Relaxed point defects in Sc5Hf3N8 (R-3m)

Each is one defect in a periodic cell, named by the atoms that it adds and removes. Nearby atoms may have rearranged, and its site needn't be the most stable one. Unless it was free, the lattice is the bulk crystal's, which may come from another functional.

O in place of one N atom (Hf18N47OSc30), relaxed in r2SCAN:
96
Lattice="3.1853 -9.1952 5.2027 -6.3707 -7.3562 -5.2027 6.3707 -7.3562 -5.2027" pbc="T T T"
Sc -1.589 -13.792 -7.802
Sc 1.593 -13.788 -7.803
Sc 0.005 -11.039 -7.796
Sc 3.187 -11.035 -7.799
N 1.625 -17.463 -6.478
N 0.004 -14.713 -6.478
N 3.197 -14.74 -6.479
N -1.577 -11.944 -6.481
N 1.584 -11.945 -6.483
N -3.183 -9.193 -6.477
N 0.003 -9.209 -6.481
N 3.189 -9.194 -6.478
Hf 3.14 -18.417 -5.164
Hf -1.59 -15.626 -5.2
Hf 1.594 -15.629 -5.199
Hf 4.782 -15.577 -5.164
Sc -3.183 -12.872 -5.206
Hf 0.006 -12.872 -5.205
Sc 3.182 -12.865 -5.204
Hf -1.587 -10.114 -5.203
Hf 1.596 -10.116 -5.206
Hf 4.78 -10.115 -5.202
Sc -6.366 -7.357 -5.199
Hf 3.186 -7.358 -5.199
N 3.188 -22.053 -3.922
N 1.617 -19.31 -3.929
N 4.764 -19.307 -3.937
N 3.195 -16.555 -3.938
N 0.003 -16.534 -3.924
N -1.579 -13.795 -3.918
N 1.582 -13.8 -3.924
N 4.793 -13.81 -3.929
N -3.176 -11.013 -3.911
N -0.003 -11.03 -3.915
N 3.189 -11.018 -3.923
N 6.374 -11.032 -3.927
N -4.755 -8.286 -3.917
N -1.603 -8.291 -3.911
N 1.604 -8.284 -3.918
N 4.767 -8.283 -3.924
Sc 0.005 -20.226 -2.604
Sc -1.589 -17.468 -2.601
Sc 1.593 -17.465 -2.592
Sc 4.779 -17.469 -2.598
Sc 0.005 -14.713 -2.6
Sc 3.182 -14.711 -2.594
Sc 6.378 -14.711 -2.593
Sc -4.775 -11.955 -2.601
Sc -1.589 -11.993 -2.63
Sc 1.595 -11.954 -2.603
Sc 4.781 -11.957 -2.604
Sc -3.209 -9.179 -2.623
Sc 0.039 -9.174 -2.631
Sc 3.193 -9.195 -2.599
Sc 6.368 -9.196 -2.599
Sc -1.59 -6.433 -2.601
Sc 1.597 -6.429 -2.6
N -1.576 -15.623 -1.276
N 1.581 -15.622 -1.276
N 4.794 -15.623 -1.276
N 7.953 -15.625 -1.278
N -3.178 -12.86 -1.273
N -0.004 -12.874 -1.279
N 3.187 -12.87 -1.274
N 6.373 -12.889 -1.278
O -1.601 -10.107 -1.282
N 1.594 -10.104 -1.278
N 4.767 -10.105 -1.278
N -0.005 -7.364 -1.275
N 3.188 -7.37 -1.278
N -1.576 -4.587 -1.278
N 1.583 -4.586 -1.278
N 0.004 -1.853 -1.277
Hf 0.004 -16.547 -0.002
Sc 3.188 -16.548 -0.002
Hf -1.59 -13.794 0.001
Hf 1.597 -13.796 0
Hf 4.78 -13.792 -0.001
Hf 7.963 -13.804 -0.002
Sc 0.03 -11.048 0.022
Hf 3.194 -11.031 -0.003
Sc 6.363 -11.031 -0.003
Hf 1.596 -8.271 0.001
Hf 0.01 -5.508 -0.003
Hf 1.595 -2.759 -0.005
N 0.003 -14.711 1.277
N 3.188 -14.694 1.279
N 6.373 -14.711 1.277
N 1.601 -11.956 1.275
N 4.766 -11.96 1.278
N -0.007 -9.182 1.267
N 3.187 -9.196 1.276
N 1.582 -6.443 1.279
Sc 3.186 -12.869 2.599
Sc 1.597 -10.111 2.607
Sc 3.187 -7.358 2.603

One interstitial H atom (HHf12N32Sc20), relaxed in r2SCAN with the lattice free:
65
Lattice="6.3807 3.6839 -5.2109 0 7.3678 5.2109 6.3807 -3.6839 5.2109" pbc="T T T"
Sc 6.382 3.669 -5.187
H 6.382 3.669 -3.265
Sc 6.382 1.863 -2.631
Sc 4.818 4.572 -2.631
Sc 7.945 4.572 -2.631
N 1.605 0.911 -1.291
N 4.777 0.918 -1.296
N 7.987 0.918 -1.296
N 11.158 0.911 -1.291
N 3.197 3.655 -1.296
N 9.567 3.655 -1.296
N 4.802 6.435 -1.296
N 7.962 6.435 -1.296
N 6.382 9.185 -1.291
N 6.382 3.669 -1.165
Hf 4.79 2.75 -0.006
Hf 7.974 2.75 -0.006
Hf 6.382 5.507 -0.006
N 3.186 1.824 1.263
N 6.382 1.842 1.276
N 9.577 1.824 1.263
N 4.8 4.582 1.276
N 7.964 4.582 1.276
N 6.382 7.359 1.263
Sc 4.784 0.904 2.589
Sc 7.979 0.904 2.589
Sc 3.188 3.668 2.589
Sc 6.382 3.669 2.6
Sc 9.575 3.668 2.589
Sc 4.786 6.435 2.589
Sc 7.978 6.435 2.589
N 6.382 -0.005 3.912
N 4.796 2.753 3.912
N 7.968 2.753 3.912
N 3.2 5.506 3.912
N 6.382 5.5 3.912
N 9.563 5.506 3.912
Hf 4.791 -0.925 5.194
Hf 7.972 -0.925 5.194
Sc 3.19 1.826 5.195
Hf 6.382 1.838 5.192
Sc 9.574 1.826 5.195
Hf 1.608 4.589 5.194
Hf 4.796 4.585 5.192
Hf 7.968 4.585 5.192
Hf 11.156 4.589 5.194
Hf 3.198 7.344 5.194
Hf 9.565 7.344 5.194
Sc 6.382 7.355 5.195
N 6.382 -1.719 6.436
N 1.715 6.363 6.436
N 11.048 6.363 6.436
N 4.8 0.909 6.471
N 7.964 0.909 6.471
N 3.201 3.679 6.471
N 6.382 3.669 6.478
N 9.563 3.679 6.471
N 4.783 6.419 6.471
N 7.981 6.419 6.471
Sc 6.382 -0.004 7.795
Sc 4.789 2.749 7.802
Sc 7.975 2.749 7.802
Sc 3.201 5.506 7.795
Sc 6.382 5.509 7.802
Sc 9.563 5.506 7.795
